Relaxed crystal structures

TiRhGe (Pnma), relaxed in r2SCAN:
{"group": "Pnma", "cell": {"a": 6.308, "b": 3.88, "c": 7.396}, "sites": [["Ti", "4c", 0.0291, 0.25, 0.6945], ["Rh", "4c", 0.1465, 0.25, 0.0665], ["Ge", "4c", 0.7546, 0.25, 0.116]]}

MgRhSi (Pnma), relaxed in r2SCAN:
{"group": "Pnma", "cell": {"a": 6.576, "b": 4.004, "c": 6.979}, "sites": [["Mg", "4c", 0.0082, 0.25, 0.6737], ["Rh", "4c", 0.1552, 0.25, 0.0521], ["Si", "4c", 0.7951, 0.25, 0.1266]]}

TiRhAl (Pnma), relaxed in r2SCAN:
{"group": "Pnma", "cell": {"a": 5.345, "b": 4.276, "c": 7.722}, "sites": [["Ti", "4c", 0.0259, 0.25, 0.7344], ["Al", "4c", 0.1854, 0.25, 0.0832], ["Rh", "4c", 0.6944, 0.25, 0.0766]]}

TiRhAl (Pnma), no spin, relaxed in r2SCAN:
{"group": "Pnma", "cell": {"a": 5.263, "b": 4.304, "c": 7.743}, "sites": [["Ti", "4c", 0.0254, 0.25, 0.7631], ["Rh", "4c", 0.1949, 0.25, 0.0769], ["Al", "4c", 0.6886, 0.25, 0.0832]]}

RhAl2 (Pnma), relaxed in r2SCAN:
{"group": "Pnma", "cell": {"a": 5.509, "b": 3.932, "c": 8.052}, "sites": [["Rh", "4c", 0.243, 0.25, 0.1614], ["Al", "4c", 0.0656, 0.25, 0.8379], ["Al", "4c", 0.1572, 0.25, 0.468]]}
